Relaxed point defects in DyPdGe (Imm2)

Each is one defect in a periodic cell, named by the atoms that it adds and removes. Nearby atoms may have rearranged, and its site needn't be the most stable one. Unless it was free, the lattice is the bulk crystal's, which may come from another functional.

One Dy vacancy (Dy23Ge24Pd24), relaxed in r2SCAN:
71
Lattice="-2.1872 10.4837 3.7859 -8.7489 0 -7.5718 0 0 15.1437" pbc="T T T"
Pd -8.746 1.531 -4.759
Dy -6.561 3.514 -3.728
Dy -6.562 0.006 -3.154
Ge -8.755 1.967 -2.244
Ge -4.363 1.964 -2.232
Ge -8.749 9.13 -2.244
Pd -8.75 4.895 -2.139
Pd -6.563 2.205 -0.952
Ge -6.565 4.937 -0.846
Dy -8.749 6.981 0.066
Dy -4.379 6.981 0.056
Dy -8.75 3.491 0.64
Dy -4.382 3.492 0.635
Ge -6.561 1.355 1.528
Ge -2.174 1.37 1.527
Pd -2.186 5.646 1.628
Ge -6.565 8.523 1.559
Pd -6.557 5.624 1.655
Pd -8.752 1.518 2.815
Pd -4.366 1.524 2.816
Pd -4.37 8.27 2.836
Ge -8.748 5.561 2.934
Ge -4.381 5.56 2.941
Pd -8.749 8.297 2.878
Dy -6.557 3.49 3.842
Dy -2.189 3.515 3.839
Dy -6.557 10.482 3.804
Dy -2.181 6.998 4.422
Dy -6.618 6.997 4.498
Ge -8.736 1.923 5.324
Ge -4.389 1.943 5.326
Ge -4.358 9.128 5.31
Pd -8.752 4.802 5.411
Pd -4.376 4.908 5.423
Ge -8.75 9.147 5.374
Pd -6.563 2.184 6.626
Pd -2.191 2.194 6.627
Pd -6.509 8.981 6.616
Pd -2.18 8.976 6.611
Ge -6.564 4.924 6.713
Ge -2.186 4.929 6.722
Dy -8.743 0.005 7.575
Dy -4.364 6.978 7.625
Dy -4.375 3.485 8.204
Dy -8.748 3.606 8.198
Dy -8.748 10.352 8.16
Dy -4.381 10.477 8.186
Ge -6.565 1.353 9.104
Ge -2.194 1.35 9.1
Ge -6.6 8.431 9.096
Ge -2.184 8.519 9.127
Pd -6.564 5.648 9.199
Pd -2.189 5.614 9.221
Pd -4.377 1.52 10.395
Pd -8.746 8.264 10.437
Pd -4.383 8.27 10.404
Ge -4.369 5.549 10.508
Ge -8.749 5.55 10.505
Dy -2.183 3.509 11.415
Dy -6.565 10.469 11.352
Dy -2.189 10.481 11.367
Dy -6.568 6.992 11.993
Dy -2.135 7 12.065
Ge -4.389 9.122 12.881
Pd -4.374 4.917 12.996
Pd -2.174 2.189 14.198
Pd -6.569 8.971 14.185
Pd -2.237 8.98 14.192
Ge -2.187 4.927 14.288
Dy -4.367 10.472 15.755
Ge -2.15 8.446 16.676

One Pd vacancy (Dy24Ge24Pd23), relaxed in r2SCAN:
71
Lattice="-2.1872 10.4837 3.7859 -8.7489 0 -7.5718 0 0 15.1437" pbc="T T T"
Dy -8.75 0.019 -7.543
Pd -8.747 1.536 -4.739
Dy -6.628 3.513 -3.65
Ge -8.751 9.119 -2.254
Ge -8.75 1.756 -2.218
Ge -4.38 1.927 -2.233
Pd -6.578 2.211 -0.959
Ge -6.619 4.975 -0.901
Dy -4.374 0.005 0.025
Dy -8.747 6.968 0.056
Dy -4.383 6.968 0.085
Dy -8.746 3.482 0.573
Dy -4.398 3.501 0.615
Dy -8.725 10.475 0.596
Ge -6.561 1.356 1.537
Ge -2.193 1.377 1.546
Pd -6.566 5.527 1.627
Pd -2.192 5.571 1.643
Ge -6.567 8.572 1.553
Pd -8.747 1.53 2.82
Pd -4.376 1.541 2.823
Pd -8.755 8.263 2.829
Pd -4.38 8.294 2.844
Ge -8.75 5.54 2.928
Ge -4.382 5.537 2.923
Dy -6.563 3.503 3.858
Dy -2.117 3.512 3.921
Dy -6.559 0 4.404
Dy -6.563 6.989 4.404
Dy -2.22 7.021 4.39
Ge -8.748 1.928 5.343
Ge -4.37 1.933 5.339
Ge -8.746 9.115 5.321
Ge -4.378 9.134 5.325
Pd -8.75 4.906 5.43
Pd -4.369 4.913 5.421
Pd -6.561 2.21 6.634
Pd -2.168 2.213 6.616
Pd -6.565 8.952 6.605
Pd -2.185 8.955 6.605
Ge -6.559 4.938 6.718
Ge -2.13 4.976 6.67
Dy -4.372 0.014 7.596
Dy -8.749 6.976 7.646
Dy -4.366 6.968 7.652
Dy -8.754 3.511 8.228
Dy -4.355 3.502 8.188
Dy -4.397 10.47 8.175
Ge -6.559 1.377 9.115
Ge -2.188 1.36 9.11
Ge -6.567 8.562 9.13
Ge -2.179 8.589 9.124
Pd -2.18 5.517 9.197
Pd -6.559 5.565 9.214
Pd -4.376 1.541 10.394
Pd -8.751 8.286 10.432
Pd -4.362 8.287 10.407
Ge -4.364 5.536 10.491
Ge -8.75 5.558 10.531
Dy -2.184 3.501 11.434
Dy -2.185 10.466 11.412
Dy -2.19 0.001 11.969
Dy -6.53 7.017 11.96
Dy -2.19 6.983 11.979
Ge -4.376 9.123 12.899
Pd -4.382 4.919 12.991
Pd -2.188 2.207 14.203
Pd -2.185 8.949 14.182
Pd -6.565 8.95 14.172
Ge -2.193 4.938 14.291
Ge -2.187 8.566 16.7

One Ge vacancy (Dy24Ge23Pd24), relaxed in r2SCAN:
71
Lattice="-2.1872 10.4837 3.7859 -8.7489 0 -7.5718 0 0 15.1437" pbc="T T T"
Pd -8.751 1.52 -4.707
Dy -6.646 3.5 -3.668
Ge -4.375 1.946 -2.267
Ge -8.749 9.137 -2.245
Pd -8.749 5.077 -2.148
Pd -6.56 2.199 -0.952
Ge -6.576 4.915 -0.87
Dy -8.75 0.034 -0.056
Dy -0.001 0.004 0.016
Dy -8.75 6.979 0.085
Dy -4.384 6.966 0.07
Dy -8.747 3.51 0.638
Dy -4.404 3.486 0.622
Dy -8.728 10.475 0.616
Ge -6.6 1.338 1.534
Ge -6.554 8.55 1.541
Ge -2.204 1.365 1.563
Pd -6.56 5.576 1.64
Pd -2.196 5.595 1.631
Pd -8.75 1.518 2.838
Pd -4.41 1.521 2.796
Pd -8.739 8.298 2.849
Ge -8.746 5.547 2.939
Ge -4.358 5.521 2.935
Pd -4.368 8.286 2.851
Dy -6.569 10.48 3.787
Dy -6.552 3.505 3.855
Dy -2.105 3.497 3.903
Dy -6.556 6.99 4.408
Dy -2.194 7.002 4.421
Ge -4.371 1.94 5.309
Ge -8.749 1.962 5.345
Ge -8.764 9.127 5.317
Ge -4.378 9.129 5.322
Pd -8.75 4.87 5.427
Pd -4.37 4.891 5.422
Pd -2.183 2.192 6.619
Pd -6.566 8.96 6.591
Pd -2.19 8.981 6.61
Pd -6.553 2.185 6.652
Ge -6.56 4.938 6.719
Ge -2.168 4.902 6.703
Dy -8.748 6.971 7.641
Dy -4.36 6.957 7.64
Dy -8.747 3.484 8.238
Dy -4.348 3.485 8.191
Dy -8.745 10.478 8.2
Dy -4.398 10.469 8.185
Ge -2.151 1.337 9.103
Ge -6.545 1.365 9.139
Ge -6.566 8.531 9.105
Ge -2.191 8.544 9.109
Pd -6.548 5.585 9.208
Pd -2.193 5.581 9.21
Pd -4.337 1.526 10.367
Pd -8.753 8.3 10.425
Pd -4.386 8.286 10.419
Ge -8.751 5.541 10.481
Ge -4.388 5.523 10.509
Dy -2.188 3.511 11.421
Dy -6.554 10.478 11.354
Dy -6.558 7.002 11.978
Dy -2.19 7 11.976
Ge -4.36 9.129 12.889
Pd -4.374 4.896 12.994
Pd -2.195 2.193 14.221
Pd -6.555 8.969 14.166
Pd -2.187 8.969 14.173
Ge -2.19 4.938 14.291
Dy -4.374 10.481 15.77
Ge -2.189 8.534 16.687
